Relaxed surfaces of Mo2AlGe2Ga (C2)

Miller indices refer to the conventional cell with roughly a = 4.8 Å, b = 8.4 Å, c = 5.0 Å, beta = 118.8°. A slab's termination, or an adsorbate's site, needn't be the most stable one. Unless it was free, the lattice is the bulk crystal's, which may come from another functional.

A (100) slab (8 Al, 8 Ga, 16 Ge and 16 Mo atoms), relaxed in RPBE with the first 24 atoms held:
48
Lattice="5.0876 8.524 0 -5.0876 8.524 0 0 0 21.0517" pbc="T T F"
Ge -2.685 4.809 5.84
Ge 2.403 4.809 5.84
Ge -0.064 2.611 5.903
Al -0.289 5.892 5.91
Ga -2.417 7.924 5.867
Ga 2.67 7.924 5.867
Ge -0.064 11.135 5.903
Al -0.289 14.416 5.91
Mo -2.565 10.597 6.249
Mo 2.523 10.597 6.249
Mo -4.952 8.536 6.351
Mo 0.136 8.536 6.351
Mo -3.778 6.405 7.979
Mo 1.309 6.405 7.979
Ga 1.302 3.552 8.117
Mo -1.222 4.296 8.052
Ga 1.302 12.076 8.117
Mo -1.222 12.82 8.052
Ge -1.235 7.157 8.215
Ge 3.853 7.157 8.215
Ge -3.584 9.277 8.35
Ge 1.504 9.277 8.35
Al -1.055 9.954 8.309
Al 4.033 9.954 8.309
Ge 0.034 5.011 10.204
Al -2.495 5.689 10.246
Al 2.591 5.692 10.247
Ge 0.035 13.544 10.199
Ge -2.316 11.418 10.333
Ge 2.777 11.411 10.337
Ga 0.234 7.811 10.436
Ga 0.235 16.343 10.443
Mo -2.329 8.554 10.494
Mo 2.756 8.554 10.494
Mo 0.23 2.141 10.57
Mo 0.232 10.673 10.578
Mo 1.404 4.276 12.205
Mo 1.398 12.785 12.2
Mo -0.981 6.332 12.305
Mo -0.975 14.854 12.306
Ge 1.61 6.875 12.647
Al 1.825 10.143 12.643
Al -3.267 10.159 12.64
Ga -1.132 3.659 12.684
Ge -3.478 6.865 12.653
Ge -0.878 9.068 12.706
Ge 4.215 9.068 12.71
Ga -1.136 12.185 12.684

A (130) slab (4 Al, 4 Ga, 8 Ge and 8 Mo atoms), relaxed in RPBE with the first 12 atoms held:
24
Lattice="5.0876 0 0 1.5378 7.749 0 0 0 22.3085" pbc="T T F"
Ge 2.721 0.484 9.663
Mo 1.538 3.066 9.665
Al 5.442 5.628 9.696
Ge 2.898 5.272 10.237
Mo 0.177 0.083 10.273
Ga 4.082 2.667 10.27
Ge 5.442 4.088 12.036
Mo 4.259 6.67 12.038
Al 1.538 1.483 12.069
Ge 4.082 1.126 12.61
Mo 2.898 3.686 12.646
Ga 1.715 6.271 12.643
Ge 1.514 4.632 7.275
Al 2.776 1.948 7.368
Ga 3.071 6.8 7.557
Mo 5.587 7.234 7.616
Ge 5.284 1.756 7.809
Mo 4.091 4.221 7.991
Mo 5.44 2.511 14.28
Al 4.123 5.106 14.5
Ge 1.472 0.038 14.67
Mo 5.555 7.321 14.738
Ge 1.525 4.739 15.016
Ga 2.948 2.223 15.086

A (130) slab (4 Al, 4 Ga, 8 Ge and 8 Mo atoms), relaxed in RPBE with the first 12 atoms held:
24
Lattice="5.0876 0 0 1.5378 7.749 0 0 0 22.3085" pbc="T T F"
Ge 1.514 4.632 6.025
Al 2.776 1.948 6.118
Ga 3.071 6.8 6.307
Mo 5.587 7.234 6.366
Ge 5.284 1.756 6.559
Mo 4.091 4.221 6.741
Ge 2.721 0.484 8.413
Mo 1.538 3.066 8.415
Al 5.442 5.628 8.446
Mo 0.177 0.083 9.023
Ga 4.082 2.667 9.02
Ge 2.898 5.272 8.987
Al 1.535 1.449 10.891
Ge 5.433 4.106 10.865
Mo 4.397 6.683 11.012
Ge 4.084 1.222 11.286
Mo 2.875 3.684 11.337
Ga 1.877 6.239 11.404
Mo 5.404 2.494 13.063
Mo 5.422 7.24 13.329
Ge 1.359 0.056 13.444
Al 4.07 4.96 13.376
Ga 2.92 2.225 13.833
Ge 1.508 4.72 13.79

A (130) slab (4 Al, 4 Ga, 8 Ge and 8 Mo atoms), relaxed in RPBE with the first 12 atoms held:
24
Lattice="5.0876 0 0 1.5378 7.749 0 0 0 22.3085" pbc="T T F"
Ga 2.948 2.223 5.972
Ge 1.525 4.739 6.042
Mo 5.555 7.321 6.32
Ge 1.472 0.038 6.389
Al 4.123 5.106 6.559
Mo 5.44 2.511 6.778
Ge 4.082 1.126 8.448
Mo 2.898 3.686 8.413
Ga 1.715 6.271 8.415
Al 1.538 1.483 8.989
Ge 5.442 4.088 9.023
Mo 4.259 6.67 9.021
Ga 4.115 2.663 10.854
Ge 2.902 5.287 10.892
Mo 0.097 0.079 11.015
Ge 2.625 0.492 11.337
Al 5.438 5.529 11.275
Mo 1.583 3.073 11.363
Mo 4.149 4.246 13.109
Mo 5.711 7.265 13.302
Ge 5.35 1.86 13.393
Ga 3.184 6.816 13.522
Al 2.819 1.96 13.648
Ge 1.572 4.639 13.786

A (130) slab with H added as an adsorbate (8 Al, 8 Ga, 16 Ge, 1 H and 16 Mo atoms), relaxed in RPBE with the first 24 atoms held:
49
Lattice="-3.5498 7.749 0 -10.1753 0 0 0 0 22.3085" pbc="T T F"
Ge -8.661 4.632 6.025
Ge -3.574 4.632 6.025
Al -7.399 1.948 6.118
Al -2.312 1.948 6.118
Ga -12.192 6.8 6.307
Ga -7.104 6.8 6.307
Mo -9.676 7.234 6.366
Mo -4.588 7.234 6.366
Ge -9.979 1.756 6.559
Ge -4.891 1.756 6.559
Mo -11.172 4.221 6.741
Mo -6.084 4.221 6.741
Ge -7.454 0.484 8.413
Ge -2.367 0.484 8.413
Mo -8.637 3.066 8.415
Mo -3.55 3.066 8.415
Al -9.821 5.628 8.446
Al -4.733 5.628 8.446
Mo -9.998 0.083 9.023
Mo -4.91 0.083 9.023
Ga -11.181 2.667 9.02
Ga -6.094 2.667 9.02
Ge -12.365 5.272 8.987
Ge -7.277 5.272 8.987
Al -8.642 1.493 10.831
Ge -9.814 4.144 10.813
Mo -10.928 6.683 10.834
Al -3.572 1.459 10.891
Ge -4.742 4.101 10.858
Mo -5.789 6.694 11.007
Ge -1.011 1.234 11.291
Mo -2.202 3.697 11.336
Ge -6.137 1.175 11.363
Mo -7.294 3.703 11.379
Ga -3.217 6.241 11.391
Ga -8.362 6.298 11.471
Mo -9.82 2.545 13.018
Mo -4.741 2.505 13.068
Ge -8.731 0.157 13.27
Al -11.11 5.022 13.281
Al -6.04 4.993 13.346
Mo -4.684 7.25 13.324
Ge -3.649 0.102 13.459
Mo -9.733 7.271 13.562
Ge -8.608 4.728 13.8
Ge -3.519 4.736 13.778
Ga -7.212 2.265 13.912
Ga -2.106 2.27 13.854
H -10.795 6.306 14.618

A (130) slab with H added as an adsorbate (8 Al, 8 Ga, 16 Ge, 1 H and 16 Mo atoms), relaxed in RPBE with the first 24 atoms held:
49
Lattice="-3.5498 7.749 0 -10.1753 0 0 0 0 22.3085" pbc="T T F"
Ga -7.227 2.223 5.972
Ga -2.14 2.223 5.972
Ge -8.65 4.739 6.042
Ge -3.563 4.739 6.042
Mo -9.708 7.321 6.32
Mo -4.621 7.321 6.32
Ge -8.703 0.038 6.389
Ge -3.616 0.038 6.389
Al -11.14 5.106 6.559
Al -6.053 5.106 6.559
Mo -9.823 2.511 6.778
Mo -4.736 2.511 6.778
Ge -6.094 1.126 8.448
Ge -1.006 1.126 8.448
Mo -7.277 3.686 8.413
Mo -2.189 3.686 8.413
Ga -8.46 6.271 8.415
Ga -3.373 6.271 8.415
Al -8.637 1.483 8.989
Al -3.55 1.483 8.989
Ge -9.821 4.088 9.023
Ge -4.733 4.088 9.023
Mo -11.004 6.67 9.021
Mo -5.916 6.67 9.021
Ga -11.162 2.654 10.836
Mo -10.055 0.099 10.93
Ga -6.059 2.65 10.854
Ge -12.371 5.282 10.872
Ge -7.265 5.265 10.869
Mo -4.981 0.07 11.028
Ge -7.549 0.489 11.321
Al -9.821 5.517 11.266
Al -4.732 5.574 11.312
Ge -2.433 0.484 11.388
Mo -8.604 3.061 11.357
Mo -3.52 3.072 11.374
Mo -6.035 4.213 13.098
Mo -11.136 4.251 13.097
Ge -9.928 1.827 13.342
Mo -9.574 7.243 13.294
Ge -4.826 1.836 13.442
Ga -12.145 6.807 13.381
Mo -4.563 7.291 13.435
Ga -7.066 6.66 13.462
Al -7.366 1.94 13.63
Al -2.276 2.051 13.696
Ge -8.642 4.574 13.803
Ge -3.549 4.643 13.776
H -2.175 0.428 14.545

A (130) slab with H added as an adsorbate (8 Al, 8 Ga, 16 Ge, 1 H and 16 Mo atoms), relaxed in RPBE with the first 24 atoms held:
49
Lattice="-3.5498 7.749 0 -10.1753 0 0 0 0 22.3085" pbc="T T F"
Ge -8.661 4.632 6.025
Ge -3.574 4.632 6.025
Al -7.399 1.948 6.118
Al -2.312 1.948 6.118
Ga -12.192 6.8 6.307
Ga -7.104 6.8 6.307
Mo -9.676 7.234 6.366
Mo -4.588 7.234 6.366
Ge -9.979 1.756 6.559
Ge -4.891 1.756 6.559
Mo -11.172 4.221 6.741
Mo -6.084 4.221 6.741
Ge -7.454 0.484 8.413
Ge -2.367 0.484 8.413
Mo -8.637 3.066 8.415
Mo -3.55 3.066 8.415
Al -9.821 5.628 8.446
Al -4.733 5.628 8.446
Mo -9.998 0.083 9.023
Mo -4.91 0.083 9.023
Ga -11.181 2.667 9.02
Ga -6.094 2.667 9.02
Ge -12.365 5.272 8.987
Ge -7.277 5.272 8.987
Al -8.637 1.448 10.896
Al -3.55 1.45 10.895
Ge -9.836 4.099 10.876
Ge -4.746 4.119 10.863
Mo -10.866 6.677 11.035
Mo -5.781 6.691 11.004
Ge -6.086 1.222 11.299
Ge -1.003 1.222 11.284
Mo -7.3 3.683 11.33
Mo -2.219 3.687 11.336
Ga -8.297 6.23 11.387
Ga -3.214 6.235 11.416
Mo -9.867 2.488 13.074
Mo -4.776 2.479 13.136
Mo -9.854 7.202 13.314
Mo -4.758 7.253 13.339
Ge -3.734 0.017 13.418
Al -11.212 4.929 13.414
Al -6.097 4.962 13.36
Ge -8.818 0.056 13.457
Ga -7.267 2.231 13.821
Ga -2.173 2.215 13.82
Ge -8.673 4.716 13.774
Ge -3.577 4.766 13.815
H -4.644 2.174 14.845

A (130) slab with N added as an adsorbate (8 Al, 8 Ga, 16 Ge, 16 Mo and 1 N atoms), relaxed in RPBE with the first 24 atoms held:
49
Lattice="-3.5498 7.749 0 -10.1753 0 0 0 0 22.3085" pbc="T T F"
Ga -7.227 2.223 5.972
Ga -2.14 2.223 5.972
Ge -8.65 4.739 6.042
Ge -3.563 4.739 6.042
Mo -9.708 7.321 6.32
Mo -4.621 7.321 6.32
Ge -8.703 0.038 6.389
Ge -3.616 0.038 6.389
Al -11.14 5.106 6.559
Al -6.053 5.106 6.559
Mo -9.823 2.511 6.778
Mo -4.736 2.511 6.778
Ge -6.094 1.126 8.448
Ge -1.006 1.126 8.448
Mo -7.277 3.686 8.413
Mo -2.189 3.686 8.413
Ga -8.46 6.271 8.415
Ga -3.373 6.271 8.415
Al -8.637 1.483 8.989
Al -3.55 1.483 8.989
Ge -9.821 4.088 9.023
Ge -4.733 4.088 9.023
Mo -11.004 6.67 9.021
Mo -5.916 6.67 9.021
Mo -10.049 0.092 10.803
Ga -11.168 2.66 10.805
Ga -6.054 2.652 10.848
Ge -12.378 5.305 10.907
Ge -7.263 5.269 10.851
Mo -4.993 0.063 11.01
Ge -7.576 0.472 11.342
Mo -8.598 3.066 11.346
Al -9.825 5.512 11.273
Al -4.718 5.565 11.304
Ge -2.405 0.493 11.429
Mo -3.5 3.047 11.417
Mo -11.161 4.22 13.084
Mo -6.06 4.227 13.1
Ge -9.965 1.795 13.201
Mo -9.639 7.25 13.303
Ge -4.877 1.822 13.357
Ga -7.161 6.661 13.363
Ga -12.204 6.8 13.51
Mo -4.667 7.274 13.605
Al -7.41 1.943 13.652
Ge -8.689 4.571 13.815
Al -2.34 2.154 13.94
Ge -3.589 4.656 13.878
N -1.95 0.507 14.843

A (130) slab with N added as an adsorbate (8 Al, 8 Ga, 16 Ge, 16 Mo and 1 N atoms), relaxed in RPBE with the first 24 atoms held:
49
Lattice="-3.5498 7.749 0 -10.1753 0 0 0 0 22.3085" pbc="T T F"
Ge -8.661 4.632 6.025
Ge -3.574 4.632 6.025
Al -7.399 1.948 6.118
Al -2.312 1.948 6.118
Ga -12.192 6.8 6.307
Ga -7.104 6.8 6.307
Mo -9.676 7.234 6.366
Mo -4.588 7.234 6.366
Ge -9.979 1.756 6.559
Ge -4.891 1.756 6.559
Mo -11.172 4.221 6.741
Mo -6.084 4.221 6.741
Ge -7.454 0.484 8.413
Ge -2.367 0.484 8.413
Mo -8.637 3.066 8.415
Mo -3.55 3.066 8.415
Al -9.821 5.628 8.446
Al -4.733 5.628 8.446
Mo -9.998 0.083 9.023
Mo -4.91 0.083 9.023
Ga -11.181 2.667 9.02
Ga -6.094 2.667 9.02
Ge -12.365 5.272 8.987
Ge -7.277 5.272 8.987
Al -3.561 1.483 10.828
Al -8.659 1.446 10.919
Ge -9.822 4.091 10.851
Ge -4.726 4.143 10.855
Mo -5.852 6.669 10.896
Mo -10.909 6.677 11.006
Ge -6.108 1.211 11.273
Ge -1.037 1.198 11.285
Mo -2.193 3.681 11.315
Mo -7.282 3.703 11.371
Ga -8.341 6.232 11.358
Ga -3.284 6.27 11.517
Mo -4.77 2.5 13.035
Mo -9.848 2.523 13.065
Ge -3.712 0.111 13.196
Al -11.188 5.003 13.349
Mo -9.808 7.241 13.333
Ge -8.788 0.094 13.494
Al -6.024 4.86 13.483
Mo -4.724 7.308 13.609
Ge -8.669 4.744 13.746
Ga -2.123 2.135 13.876
Ga -7.237 2.213 13.852
Ge -3.381 4.422 13.933
N -5.363 6.135 14.766

A (130) slab with N added as an adsorbate (8 Al, 8 Ga, 16 Ge, 16 Mo and 1 N atoms), relaxed in RPBE with the first 24 atoms held:
49
Lattice="-3.5498 7.749 0 -10.1753 0 0 0 0 22.3085" pbc="T T F"
Ge -8.661 4.632 6.025
Ge -3.574 4.632 6.025
Al -7.399 1.948 6.118
Al -2.312 1.948 6.118
Ga -12.192 6.8 6.307
Ga -7.104 6.8 6.307
Mo -9.676 7.234 6.366
Mo -4.588 7.234 6.366
Ge -9.979 1.756 6.559
Ge -4.891 1.756 6.559
Mo -11.172 4.221 6.741
Mo -6.084 4.221 6.741
Ge -7.454 0.484 8.413
Ge -2.367 0.484 8.413
Mo -8.637 3.066 8.415
Mo -3.55 3.066 8.415
Al -9.821 5.628 8.446
Al -4.733 5.628 8.446
Mo -9.998 0.083 9.023
Mo -4.91 0.083 9.023
Ga -11.181 2.667 9.02
Ga -6.094 2.667 9.02
Ge -12.365 5.272 8.987
Ge -7.277 5.272 8.987
Ge -9.815 4.14 10.825
Mo -10.937 6.661 10.79
Al -3.572 1.445 10.907
Al -8.632 1.458 10.864
Ge -4.736 4.1 10.853
Mo -5.805 6.683 11.029
Ge -6.125 1.176 11.342
Ge -1.01 1.221 11.282
Mo -7.295 3.703 11.346
Mo -2.195 3.693 11.352
Ga -3.22 6.245 11.39
Ga -8.383 6.297 11.492
Mo -9.838 2.526 13.026
Mo -4.739 2.519 13.065
Ge -8.737 0.091 13.318
Al -11.109 5.043 13.283
Mo -4.705 7.257 13.333
Al -6.053 4.972 13.371
Ge -3.657 0.09 13.478
Ge -8.576 4.65 13.825
Ge -3.514 4.739 13.762
Ga -7.212 2.29 13.881
Ga -2.127 2.259 13.858
Mo -9.749 7.333 13.939
N -9.874 7.107 15.594
